Relaxed structures from a DFT study of Ta at the Σ5 (310)[001] symmetric tilt grain boundary in fcc Cu

They can include metastable forms and reference structures, such as a clean host or a free molecule. Learned potentials proposed many of the starting structures, and made any amorphous part.

A periodic cell (Cu159Ta), relaxed in r2SCAN with the first 24 atoms held:
160
Lattice="7.1513 5.6536 0 -7.1513 5.6536 0 0 0 23.2678" pbc="T T T"
Cu 0.894 0.896 0
Cu -4.469 4.713 0
Cu -0.894 4.713 0
Cu 2.682 4.714 0
Cu -2.682 6.549 0
Cu 0.894 6.549 0
Cu 4.47 6.549 0
Cu -0.894 10.367 0
Cu -2.681 3.13 1.147
Cu 0.894 3.131 1.147
Cu -2.682 8.784 1.147
Cu 0.894 8.784 1.147
Cu -0.894 1.404 1.563
Cu -4.469 7.059 1.563
Cu -0.894 7.058 1.563
Cu 2.682 7.058 1.563
Cu -0.894 1.404 21.704
Cu -4.469 7.059 21.704
Cu -0.894 7.058 21.704
Cu 2.682 7.058 21.704
Cu -2.681 3.13 22.12
Cu 0.894 3.131 22.12
Cu -2.682 8.784 22.12
Cu 0.894 8.784 22.12
Cu -6.25 5.362 2.092
Cu -2.678 5.363 2.098
Cu 0.891 5.362 2.098
Cu 4.465 5.362 2.094
Cu -4.468 3.706 2.7
Cu -0.893 3.705 2.698
Cu 2.681 3.707 2.7
Cu -0.893 9.364 2.696
Cu 0.898 1.969 3.284
Cu -2.677 7.623 3.287
Cu 0.89 7.623 3.286
Cu 4.466 7.623 3.284
Cu -4.459 5.949 3.821
Cu -0.893 5.945 3.83
Cu 2.674 5.95 3.821
Cu 6.259 5.954 3.804
Cu -2.676 4.255 4.385
Cu 0.891 4.256 4.386
Cu 4.467 4.266 4.378
Cu 0.899 9.922 4.377
Cu -0.89 2.565 4.962
Cu 2.688 2.564 4.965
Cu -0.891 8.224 4.96
Cu 2.68 8.219 4.963
Cu 0.901 0.873 5.514
Cu -2.672 6.519 5.535
Cu 0.888 6.519 5.535
Cu 4.466 6.527 5.514
Cu -4.453 4.838 6.078
Cu -0.89 4.819 6.096
Cu 2.67 4.839 6.077
Cu -0.891 10.509 6.055
Cu -2.679 8.806 6.633
Cu 0.897 8.808 6.633
Cu -2.686 3.132 6.661
Cu 0.905 3.13 6.663
Cu -0.89 1.454 7.214
Cu -4.45 7.096 7.226
Cu -0.89 7.087 7.223
Cu 2.67 7.099 7.225
Cu -6.227 5.438 7.758
Cu -2.665 5.392 7.806
Cu 0.885 5.392 7.808
Cu 4.446 5.439 7.757
Cu -4.47 3.745 8.332
Cu 2.691 3.743 8.332
Cu -0.89 9.423 8.289
Cu -0.889 3.7 8.352
Cu 0.942 1.992 8.948
Cu 4.428 7.649 8.947
Cu -2.632 7.675 8.888
Cu 0.855 7.677 8.888
Cu 6.26 6.018 9.433
Cu -4.389 6.011 9.54
Cu 2.609 6.012 9.542
Cu -0.885 5.974 9.557
Cu 4.457 4.415 10.018
Cu 0.912 10.068 10.022
Cu 0.91 4.247 10.093
Cu -2.687 4.255 10.092
Cu -0.892 2.532 10.487
Cu 2.805 2.585 10.486
Cu 2.569 8.243 10.485
Ta -0.893 8.349 10.672
Cu 1.006 1.051 11.552
Cu 6.256 5.102 11.631
Cu 4.358 6.704 11.561
Cu -0.888 4.745 11.655
Cu -4.499 4.76 11.652
Cu 2.722 4.754 11.651
Cu -2.691 6.561 11.68
Cu 0.915 6.561 11.674
Cu -0.888 2.443 12.781
Cu 2.718 2.482 12.791
Cu 2.65 8.142 12.79
Cu -0.886 7.997 13.02
Cu 4.564 4.161 13.148
Cu 0.808 9.818 13.144
Cu -2.698 4.184 13.194
Cu 0.921 4.183 13.192
Cu -0.888 5.806 13.814
Cu -4.505 5.886 13.76
Cu 2.723 5.889 13.756
Cu 6.26 5.915 13.848
Cu 0.914 1.917 14.354
Cu -2.729 7.535 14.412
Cu 0.951 7.536 14.416
Cu 4.458 7.572 14.352
Cu -0.889 3.619 14.938
Cu -4.485 3.653 14.934
Cu 2.705 3.652 14.931
Cu -0.89 9.32 15
Cu -6.25 5.325 15.489
Cu -2.694 5.306 15.486
Cu 0.917 5.305 15.486
Cu 4.467 5.325 15.488
Cu -0.891 7.018 16.039
Cu -0.891 1.376 16.065
Cu -4.482 7.018 16.063
Cu 2.703 7.018 16.064
Cu -2.683 3.069 16.625
Cu 0.902 3.069 16.624
Cu -2.684 8.725 16.636
Cu 0.902 8.726 16.639
Cu -4.468 4.77 17.198
Cu -0.892 4.772 17.183
Cu 2.685 4.768 17.197
Cu -0.893 10.436 17.21
Cu -2.679 6.462 17.741
Cu 0.896 6.462 17.741
Cu 0.895 0.812 17.752
Cu 4.473 6.464 17.753
Cu -0.892 2.519 18.312
Cu 2.684 2.514 18.316
Cu -0.893 8.168 18.31
Cu 2.683 8.168 18.317
Cu -2.678 4.218 18.887
Cu 0.894 4.218 18.887
Cu 4.471 4.218 18.894
Cu 0.894 9.871 18.895
Cu -0.893 5.913 19.444
Cu -4.468 5.914 19.452
Cu 2.683 5.913 19.451
Cu 6.26 5.916 19.456
Cu 0.895 1.943 19.986
Cu -2.68 7.592 19.986
Cu 0.893 7.593 19.985
Cu 4.472 7.596 19.986
Cu -4.468 3.686 20.57
Cu -0.894 3.688 20.569
Cu 2.681 3.686 20.57
Cu -0.893 9.34 20.572
Cu -6.256 5.352 21.175
Cu -2.68 5.351 21.172
Cu 0.892 5.352 21.172
Cu 4.47 5.352 21.175

A periodic cell (Cu159Ta), relaxed in r2SCAN with the first 24 atoms held:
160
Lattice="7.1513 5.6536 0 -7.1513 5.6536 0 0 0 23.2678" pbc="T T T"
Cu 0.894 0.896 0
Cu -4.469 4.713 0
Cu -0.894 4.713 0
Cu 2.682 4.714 0
Cu -2.682 6.549 0
Cu 0.894 6.549 0
Cu 4.47 6.549 0
Cu -0.894 10.367 0
Cu -2.681 3.13 1.147
Cu 0.894 3.131 1.147
Cu -2.682 8.784 1.147
Cu 0.894 8.784 1.147
Cu -0.894 1.404 1.563
Cu -4.469 7.059 1.563
Cu -0.894 7.058 1.563
Cu 2.682 7.058 1.563
Cu -0.894 1.404 21.704
Cu -4.469 7.059 21.704
Cu -0.894 7.058 21.704
Cu 2.682 7.058 21.704
Cu -2.681 3.13 22.12
Cu 0.894 3.131 22.12
Cu -2.682 8.784 22.12
Cu 0.894 8.784 22.12
Cu -6.256 5.356 2.09
Cu -2.682 5.359 2.095
Cu 0.895 5.359 2.094
Cu 4.47 5.356 2.092
Cu -4.468 3.699 2.696
Cu -0.893 3.703 2.689
Cu 2.682 3.698 2.698
Cu -0.894 9.351 2.7
Cu 0.899 1.955 3.276
Cu -2.679 7.612 3.285
Cu 0.89 7.612 3.285
Cu 4.466 7.609 3.274
Cu -4.464 5.935 3.817
Cu -0.894 5.933 3.821
Cu 2.678 5.935 3.816
Cu 6.26 5.935 3.813
Cu -2.679 4.24 4.378
Cu 0.893 4.241 4.376
Cu 4.471 4.246 4.379
Cu 0.896 9.9 4.374
Cu -0.894 2.549 4.931
Cu 2.689 2.545 4.957
Cu -0.894 8.2 4.963
Cu 2.679 8.2 4.953
Cu 0.902 0.85 5.511
Cu -2.674 6.495 5.527
Cu 0.888 6.496 5.526
Cu 4.464 6.507 5.506
Cu -4.459 4.81 6.071
Cu -0.89 4.803 6.084
Cu 2.673 4.812 6.069
Cu -0.889 10.473 6.068
Cu -2.676 3.109 6.639
Cu 0.889 3.107 6.63
Cu -2.679 8.769 6.645
Cu 0.893 8.77 6.633
Cu -0.891 1.436 7.179
Cu -4.455 7.062 7.218
Cu -0.891 7.056 7.227
Cu 2.671 7.074 7.216
Cu 4.45 5.402 7.733
Cu -6.238 5.39 7.753
Cu -2.669 5.36 7.796
Cu 0.894 5.367 7.801
Cu -4.462 3.702 8.309
Cu -0.879 3.68 8.342
Cu 2.652 3.687 8.296
Cu -0.88 9.354 8.312
Cu 0.924 1.967 8.908
Cu -2.666 7.59 8.896
Cu 0.881 7.612 8.89
Cu 4.444 7.632 8.912
Cu 6.251 5.987 9.398
Cu -0.88 5.914 9.529
Cu -4.438 5.955 9.522
Cu 2.658 5.967 9.525
Cu 4.437 4.246 9.899
Cu 0.897 9.959 10.013
Cu -2.683 4.232 10.075
Cu 0.93 4.242 10.111
Cu -0.872 2.484 10.479
Cu 2.733 2.536 10.478
Cu -0.886 8.163 10.473
Cu 2.599 8.221 10.468
Cu 4.354 6.764 11.536
Cu 0.987 0.965 11.607
Cu -0.895 4.716 11.635
Cu -4.48 4.761 11.636
Cu 2.825 4.76 11.64
Cu 0.909 6.54 11.638
Cu -2.661 6.57 11.628
Ta -1.006 10.501 11.654
Cu -0.886 2.436 12.777
Cu 2.725 2.516 12.79
Cu -0.893 8.142 12.794
Cu 2.648 8.185 12.787
Cu -2.676 4.219 13.194
Cu 0.925 4.222 13.152
Cu 0.911 9.923 13.253
Cu 4.433 4.216 13.385
Cu -0.874 5.899 13.742
Cu -4.446 5.939 13.752
Cu 2.665 5.945 13.751
Cu 6.26 5.96 13.909
Cu 0.918 1.951 14.362
Cu -2.668 7.565 14.37
Cu 0.897 7.595 14.363
Cu 4.457 7.609 14.366
Cu -0.878 3.66 14.918
Cu -4.452 3.679 14.953
Cu 2.645 3.668 14.977
Cu -0.874 9.33 14.955
Cu -2.667 5.343 15.472
Cu -6.227 5.369 15.519
Cu 0.895 5.353 15.467
Cu 4.448 5.381 15.542
Cu -0.885 7.043 16.038
Cu -0.887 1.423 16.103
Cu -4.454 7.047 16.052
Cu 2.674 7.058 16.054
Cu -2.672 3.096 16.631
Cu 0.888 3.095 16.642
Cu -2.677 8.754 16.622
Cu 0.899 8.755 16.63
Cu -4.455 4.796 17.197
Cu -0.889 4.792 17.183
Cu 2.673 4.8 17.202
Cu -0.889 10.457 17.199
Cu -2.67 6.486 17.739
Cu 0.892 6.486 17.742
Cu 0.906 0.837 17.757
Cu 4.466 6.495 17.764
Cu -0.893 2.541 18.342
Cu 2.69 2.535 18.312
Cu -0.893 8.189 18.302
Cu 2.681 8.189 18.315
Cu -2.676 4.235 18.89
Cu 0.893 4.235 18.893
Cu 4.472 4.236 18.889
Cu 0.897 9.891 18.891
Cu -0.892 5.928 19.447
Cu -4.462 5.927 19.45
Cu 2.679 5.928 19.453
Cu 6.261 5.927 19.454
Cu 0.9 1.951 19.991
Cu -2.676 7.606 19.982
Cu 0.892 7.607 19.984
Cu 4.468 7.605 19.994
Cu -4.468 3.695 20.57
Cu -0.893 3.702 20.581
Cu 2.682 3.695 20.571
Cu -0.893 9.345 20.566
Cu -6.256 5.355 21.175
Cu -2.681 5.358 21.173
Cu 0.897 5.358 21.174
Cu 4.471 5.355 21.174

A slab (Cu159Ta), relaxed in r2SCAN with the first 24 atoms held:
160
Lattice="7.1513 5.6536 0 -7.1513 5.6536 0 0 0 35.08" pbc="T T F"
Cu -0.896 1.426 16.55
Cu -4.472 7.081 16.55
Cu -0.896 7.08 16.55
Cu 2.679 7.08 16.55
Cu -2.684 3.153 16.962
Cu 0.891 3.153 16.962
Cu -2.684 8.807 16.962
Cu 0.891 8.807 16.962
Cu 0.891 0.918 18.105
Cu -4.472 4.739 18.09
Cu -0.896 4.739 18.09
Cu 2.679 4.74 18.09
Cu -2.684 6.572 18.105
Cu 0.891 6.572 18.105
Cu 4.467 6.572 18.105
Cu -0.896 10.393 18.09
Cu -2.684 3.146 19.253
Cu 0.891 3.147 19.253
Cu -2.684 8.8 19.253
Cu 0.891 8.8 19.253
Cu -0.896 1.416 19.671
Cu -4.472 7.071 19.671
Cu -0.896 7.07 19.671
Cu 2.679 7.07 19.671
Cu -4.465 4.875 6.496
Cu -0.889 4.873 6.496
Cu 2.687 4.875 6.496
Cu -0.889 10.529 6.497
Cu 0.899 0.875 7
Cu -2.677 6.527 7
Cu 0.899 6.527 7
Cu 4.474 6.528 7.001
Cu -0.889 2.561 7.477
Cu 2.687 2.561 7.477
Cu -0.889 8.214 7.476
Cu 2.686 8.214 7.476
Cu -2.677 4.227 8.011
Cu 0.898 4.227 8.011
Cu 4.474 4.227 8.011
Cu 0.899 9.881 8.011
Cu -4.465 5.982 8.636
Cu -0.89 5.982 8.634
Cu 2.685 5.981 8.636
Cu 6.261 5.982 8.636
Cu 0.898 2.029 9.194
Cu -2.678 7.682 9.192
Cu 0.897 7.682 9.192
Cu 4.472 7.682 9.194
Cu -4.467 3.71 9.75
Cu -0.891 3.71 9.75
Cu 2.684 3.71 9.75
Cu -0.891 9.364 9.749
Cu -6.255 5.393 10.312
Cu -2.679 5.393 10.311
Cu 0.896 5.393 10.311
Cu 4.472 5.393 10.312
Cu -0.891 1.437 10.883
Cu -4.466 7.091 10.884
Cu -0.891 7.09 10.883
Cu 2.683 7.09 10.884
Cu -2.68 3.134 11.454
Cu 0.896 3.134 11.454
Cu -2.68 8.787 11.453
Cu 0.896 8.786 11.453
Cu -4.468 4.828 12.017
Cu -0.892 4.827 12.018
Cu 2.684 4.827 12.017
Cu -0.892 10.482 12.015
Cu 0.896 0.864 12.577
Cu -2.68 6.516 12.578
Cu 0.895 6.516 12.578
Cu 4.471 6.517 12.576
Cu -0.893 2.562 13.144
Cu 2.683 2.564 13.145
Cu -0.893 8.217 13.144
Cu 2.682 8.217 13.145
Cu -2.683 4.262 13.72
Cu 0.894 4.262 13.72
Cu 4.47 4.262 13.718
Cu 0.893 9.916 13.717
Cu -4.472 5.955 14.284
Cu -0.895 5.955 14.284
Cu 2.681 5.955 14.285
Cu 6.256 5.955 14.282
Cu 0.893 1.978 14.823
Cu -2.684 7.631 14.823
Cu 0.893 7.631 14.823
Cu 4.468 7.631 14.823
Cu -4.473 3.718 15.404
Cu -0.896 3.717 15.401
Cu 2.68 3.718 15.405
Cu -0.896 9.371 15.404
Cu -6.26 5.38 16.005
Cu -2.684 5.379 16.006
Cu 0.892 5.38 16.006
Cu 4.469 5.379 16.006
Cu -6.257 5.373 20.202
Cu -2.683 5.374 20.202
Cu 0.89 5.374 20.202
Cu 4.464 5.372 20.203
Cu -4.47 3.713 20.802
Cu -0.896 3.713 20.808
Cu 2.678 3.711 20.803
Cu -0.896 9.364 20.805
Cu 0.885 1.968 21.391
Cu -2.68 7.625 21.397
Cu 0.889 7.626 21.398
Cu 4.473 7.623 21.39
Cu -4.469 5.946 21.933
Cu -0.894 5.944 21.942
Cu 2.679 5.946 21.933
Cu 6.255 5.95 21.919
Cu -2.683 4.256 22.494
Cu 0.895 4.254 22.493
Cu 4.463 4.259 22.486
Cu 0.898 9.914 22.486
Cu -0.895 2.55 23.074
Cu 2.669 2.557 23.057
Cu -0.894 8.216 23.084
Cu 2.695 8.211 23.056
Cu 0.901 0.871 23.646
Cu -2.689 6.506 23.641
Cu 0.901 6.507 23.642
Cu 4.462 6.525 23.646
Cu -4.471 4.827 24.207
Cu -0.894 4.8 24.201
Cu 2.68 4.827 24.205
Cu -0.894 10.507 24.171
Cu 0.916 8.78 24.75
Cu -2.687 3.134 24.78
Cu 0.898 3.132 24.78
Cu -2.705 8.781 24.751
Cu -4.462 7.12 25.349
Cu -0.893 7.052 25.332
Cu 2.674 7.12 25.349
Cu -0.895 1.444 25.365
Cu -2.703 5.415 25.906
Cu 0.913 5.415 25.907
Cu 4.444 5.449 25.919
Cu -6.232 5.45 25.919
Cu -4.497 3.723 26.481
Cu -0.894 3.74 26.46
Cu 2.71 3.721 26.482
Ta -0.892 9.359 26.536
Cu 0.878 1.997 27.094
Cu -2.715 7.584 27.147
Cu 0.933 7.584 27.148
Cu 4.486 7.653 27.091
Cu -4.507 5.956 27.635
Cu -0.892 5.97 27.621
Cu 2.721 5.955 27.637
Cu 6.255 6.009 27.715
Cu -2.7 4.301 28.098
Cu 0.914 4.299 28.098
Cu 4.445 4.276 28.236
Cu 0.92 9.934 28.237
Cu 2.636 2.605 28.629
Cu -0.895 2.709 28.633
Cu 2.73 8.262 28.629
Cu -0.892 8.248 28.751

A slab (Cu159Ta), relaxed in r2SCAN with the first 24 atoms held:
160
Lattice="7.1513 5.6536 0 -7.1513 5.6536 0 0 0 35.08" pbc="T T F"
Cu -0.896 1.426 16.55
Cu -4.472 7.081 16.55
Cu -0.896 7.08 16.55
Cu 2.679 7.08 16.55
Cu -2.684 3.153 16.962
Cu 0.891 3.153 16.962
Cu -2.684 8.807 16.962
Cu 0.891 8.807 16.962
Cu 0.891 0.918 18.105
Cu -4.472 4.739 18.09
Cu -0.896 4.739 18.09
Cu 2.679 4.74 18.09
Cu -2.684 6.572 18.105
Cu 0.891 6.572 18.105
Cu 4.467 6.572 18.105
Cu -0.896 10.393 18.09
Cu -2.684 3.146 19.253
Cu 0.891 3.147 19.253
Cu -2.684 8.8 19.253
Cu 0.891 8.8 19.253
Cu -0.896 1.416 19.671
Cu -4.472 7.071 19.671
Cu -0.896 7.07 19.671
Cu 2.679 7.07 19.671
Cu -4.466 4.872 6.497
Cu -0.892 4.872 6.497
Cu 2.685 4.872 6.498
Cu -0.891 10.526 6.498
Cu 0.897 0.872 7.001
Cu -2.679 6.525 7.001
Cu 0.897 6.525 7.001
Cu 4.472 6.525 7.001
Cu -0.892 2.558 7.477
Cu 2.685 2.558 7.478
Cu -0.892 8.212 7.478
Cu 2.684 8.212 7.477
Cu -2.679 4.225 8.012
Cu 0.896 4.225 8.013
Cu 4.472 4.225 8.013
Cu 0.897 9.879 8.013
Cu -4.468 5.98 8.636
Cu -0.892 5.98 8.636
Cu 2.684 5.98 8.637
Cu 6.259 5.98 8.636
Cu 0.895 2.026 9.193
Cu -2.68 7.679 9.194
Cu 0.895 7.68 9.193
Cu 4.471 7.68 9.193
Cu -4.468 3.708 9.75
Cu -0.893 3.708 9.75
Cu 2.683 3.708 9.751
Cu -0.893 9.362 9.751
Cu -6.257 5.391 10.313
Cu -2.681 5.391 10.312
Cu 0.895 5.391 10.313
Cu 4.47 5.392 10.313
Cu -0.893 1.435 10.885
Cu -4.469 7.089 10.885
Cu -0.893 7.088 10.884
Cu 2.683 7.089 10.885
Cu -2.682 3.131 11.454
Cu 0.894 3.131 11.454
Cu -2.682 8.785 11.454
Cu 0.894 8.784 11.454
Cu -4.469 4.826 12.016
Cu -0.894 4.825 12.016
Cu 2.682 4.826 12.018
Cu -0.893 10.48 12.018
Cu 0.894 0.861 12.579
Cu -2.682 6.516 12.578
Cu 0.893 6.515 12.579
Cu 4.469 6.515 12.579
Cu -0.895 2.561 13.146
Cu 2.681 2.562 13.145
Cu -0.894 8.216 13.145
Cu 2.681 8.215 13.146
Cu -2.684 4.261 13.718
Cu 0.892 4.26 13.718
Cu 4.468 4.26 13.719
Cu 0.893 9.914 13.719
Cu -4.471 5.954 14.284
Cu -0.897 5.953 14.284
Cu 2.679 5.954 14.286
Cu 6.255 5.954 14.286
Cu 0.892 1.977 14.824
Cu -2.684 7.63 14.825
Cu 0.891 7.63 14.824
Cu 4.467 7.63 14.825
Cu -4.472 3.717 15.404
Cu -0.897 3.717 15.405
Cu 2.678 3.718 15.404
Cu -0.896 9.371 15.404
Cu -6.26 5.379 16.006
Cu -2.684 5.379 16.007
Cu 0.891 5.379 16.006
Cu 4.467 5.378 16.006
Cu -6.261 5.372 20.203
Cu -2.684 5.376 20.207
Cu 0.893 5.371 20.203
Cu 4.468 5.37 20.204
Cu -4.466 3.715 20.798
Cu -0.901 3.713 20.798
Cu 2.683 3.711 20.81
Cu -0.898 9.363 20.812
Cu 0.896 1.97 21.392
Cu -2.682 7.62 21.4
Cu 0.89 7.623 21.392
Cu 4.468 7.63 21.378
Cu -4.47 5.944 21.94
Cu -0.891 5.942 21.939
Cu 2.679 5.95 21.926
Cu 6.26 5.95 21.926
Cu -2.682 4.25 22.497
Cu 0.885 4.25 22.481
Cu 4.47 4.251 22.507
Cu 0.905 9.905 22.48
Cu -0.886 2.575 23.067
Cu 2.682 2.55 23.077
Cu -0.891 8.204 23.077
Cu 2.675 8.229 23.066
Cu 0.895 0.864 23.642
Cu -2.679 6.492 23.644
Cu 0.894 6.516 23.643
Cu 4.47 6.541 23.608
Cu -4.476 4.826 24.217
Cu -0.885 4.825 24.216
Cu 2.667 4.826 24.182
Cu -0.877 10.479 24.181
Cu -2.68 3.129 24.79
Cu 0.914 3.147 24.775
Cu -2.68 8.735 24.786
Cu 0.878 8.8 24.775
Cu -0.86 1.492 25.342
Cu 2.651 7.145 25.342
Cu -4.485 7.086 25.36
Cu -0.875 7.084 25.36
Cu -6.291 5.417 25.926
Cu -2.68 5.423 25.911
Cu 0.93 5.415 25.927
Ta 4.474 5.427 25.974
Cu -4.473 3.742 26.471
Cu -0.886 3.741 26.473
Cu 2.657 3.675 26.504
Cu -0.862 9.327 26.505
Cu 0.857 1.958 27.101
Cu -2.678 7.596 27.126
Cu 0.937 7.61 27.101
Cu 4.471 7.695 27.159
Cu -4.502 5.949 27.634
Cu -0.856 5.948 27.635
Cu 2.684 5.97 27.749
Cu 6.262 5.972 27.75
Cu -2.68 4.35 28.135
Cu 0.908 4.255 28.129
Cu 0.887 9.91 28.129
Cu 4.473 4.199 28.23
Cu 2.642 2.545 28.632
Cu -0.886 2.681 28.641
Cu -0.847 8.198 28.632
Cu 2.679 8.334 28.64

A slab (Cu159Ta), relaxed in r2SCAN with the first 24 atoms held:
160
Lattice="7.1513 5.6536 0 -7.1513 5.6536 0 0 0 35.08" pbc="T T F"
Cu -0.896 1.426 16.55
Cu -4.472 7.081 16.55
Cu -0.896 7.08 16.55
Cu 2.679 7.08 16.55
Cu -2.684 3.153 16.962
Cu 0.891 3.153 16.962
Cu -2.684 8.807 16.962
Cu 0.891 8.807 16.962
Cu 0.891 0.918 18.105
Cu -4.472 4.739 18.09
Cu -0.896 4.739 18.09
Cu 2.679 4.74 18.09
Cu -2.684 6.572 18.105
Cu 0.891 6.572 18.105
Cu 4.467 6.572 18.105
Cu -0.896 10.393 18.09
Cu -2.684 3.146 19.253
Cu 0.891 3.147 19.253
Cu -2.684 8.8 19.253
Cu 0.891 8.8 19.253
Cu -0.896 1.416 19.671
Cu -4.472 7.071 19.671
Cu -0.896 7.07 19.671
Cu 2.679 7.07 19.671
Cu -4.465 4.875 6.497
Cu -0.889 4.874 6.496
Cu 2.686 4.874 6.496
Cu -0.888 10.529 6.496
Cu 0.899 0.874 7
Cu -2.677 6.528 7.001
Cu 0.899 6.528 7
Cu 4.474 6.528 7
Cu -0.889 2.561 7.477
Cu 2.687 2.561 7.477
Cu -0.889 8.215 7.477
Cu 2.686 8.215 7.477
Cu -2.677 4.227 8.011
Cu 0.899 4.227 8.011
Cu 4.474 4.228 8.012
Cu 0.899 9.881 8.011
Cu -4.466 5.982 8.636
Cu -0.889 5.982 8.635
Cu 2.686 5.982 8.635
Cu 6.261 5.982 8.635
Cu 0.897 2.028 9.193
Cu -2.678 7.683 9.194
Cu 0.897 7.682 9.193
Cu 4.473 7.682 9.192
Cu -4.468 3.71 9.75
Cu -0.89 3.71 9.75
Cu 2.684 3.711 9.749
Cu -0.891 9.364 9.749
Cu -6.255 5.393 10.311
Cu -2.679 5.393 10.312
Cu 0.897 5.393 10.311
Cu 4.472 5.394 10.312
Cu -0.892 1.437 10.884
Cu -4.467 7.091 10.884
Cu -0.891 7.091 10.884
Cu 2.685 7.09 10.884
Cu -2.68 3.133 11.452
Cu 0.896 3.133 11.454
Cu -2.68 8.788 11.454
Cu 0.895 8.787 11.454
Cu -4.468 4.828 12.017
Cu -0.892 4.828 12.017
Cu 2.684 4.827 12.018
Cu -0.892 10.481 12.018
Cu 0.895 0.862 12.578
Cu -2.68 6.517 12.578
Cu 0.895 6.516 12.578
Cu 4.471 6.516 12.579
Cu -0.893 2.563 13.143
Cu 2.683 2.562 13.146
Cu -0.893 8.216 13.145
Cu 2.682 8.216 13.143
Cu -2.683 4.261 13.718
Cu 0.893 4.261 13.718
Cu 4.469 4.262 13.72
Cu 0.893 9.914 13.718
Cu -4.471 5.954 14.285
Cu -0.895 5.954 14.285
Cu 2.68 5.954 14.286
Cu 6.256 5.954 14.286
Cu 0.892 1.977 14.823
Cu -2.683 7.631 14.825
Cu 0.892 7.631 14.824
Cu 4.468 7.631 14.825
Cu -4.472 3.717 15.403
Cu -0.896 3.717 15.403
Cu 2.679 3.718 15.404
Cu -0.895 9.371 15.404
Cu -6.258 5.379 16.005
Cu -2.684 5.379 16.006
Cu 0.891 5.378 16.006
Cu 4.468 5.378 16.008
Cu -6.26 5.373 20.201
Cu -2.685 5.372 20.203
Cu 0.891 5.373 20.201
Cu 4.467 5.372 20.189
Cu -4.472 3.714 20.805
Cu -0.897 3.714 20.804
Cu 2.678 3.712 20.804
Cu -0.895 9.366 20.804
Cu 0.891 1.97 21.393
Cu -2.683 7.621 21.391
Cu 0.895 7.624 21.393
Cu 4.468 7.628 21.397
Cu -4.47 5.948 21.935
Cu -0.894 5.948 21.935
Cu 2.69 5.946 21.925
Cu 6.247 5.945 21.926
Cu -2.682 4.258 22.498
Cu 0.896 4.259 22.49
Cu 4.469 4.253 22.481
Cu 0.89 9.912 22.491
Cu -0.892 2.563 23.071
Cu 2.678 2.565 23.064
Cu -0.892 8.218 23.066
Cu 2.681 8.216 23.071
Cu 0.878 0.859 23.625
Cu -2.682 6.519 23.642
Cu 0.91 6.512 23.626
Cu 4.47 6.503 23.641
Cu -4.481 4.818 24.196
Cu -0.883 4.82 24.196
Cu 2.686 4.83 24.199
Cu -0.897 10.484 24.198
Cu -2.682 3.108 24.763
Cu 0.896 3.135 24.773
Cu -2.682 8.8 24.776
Cu 0.891 8.786 24.774
Cu -0.894 1.447 25.341
Cu -4.488 7.096 25.32
Cu -0.875 7.095 25.32
Cu 2.684 7.102 25.342
Cu -6.262 5.428 25.892
Cu -2.682 5.369 25.867
Cu 0.899 5.429 25.893
Cu 4.47 5.418 25.936
Cu -4.482 3.722 26.454
Cu -0.88 3.722 26.454
Cu 2.671 3.743 26.479
Cu -0.88 9.398 26.479
Cu 0.898 1.979 27.097
Cu 0.891 7.633 27.097
Cu 4.471 7.651 27.079
Ta -2.678 7.598 27.164
Cu 2.684 5.984 27.624
Cu 6.258 5.985 27.623
Cu -4.557 5.927 27.669
Cu -0.803 5.923 27.674
Cu 0.93 4.265 28.104
Cu -2.682 4.359 28.098
Cu 0.863 9.921 28.104
Cu 4.471 4.297 28.208
Cu -0.907 2.658 28.603
Cu 2.696 8.31 28.602
Cu 2.625 2.595 28.739
Cu -0.832 8.247 28.741
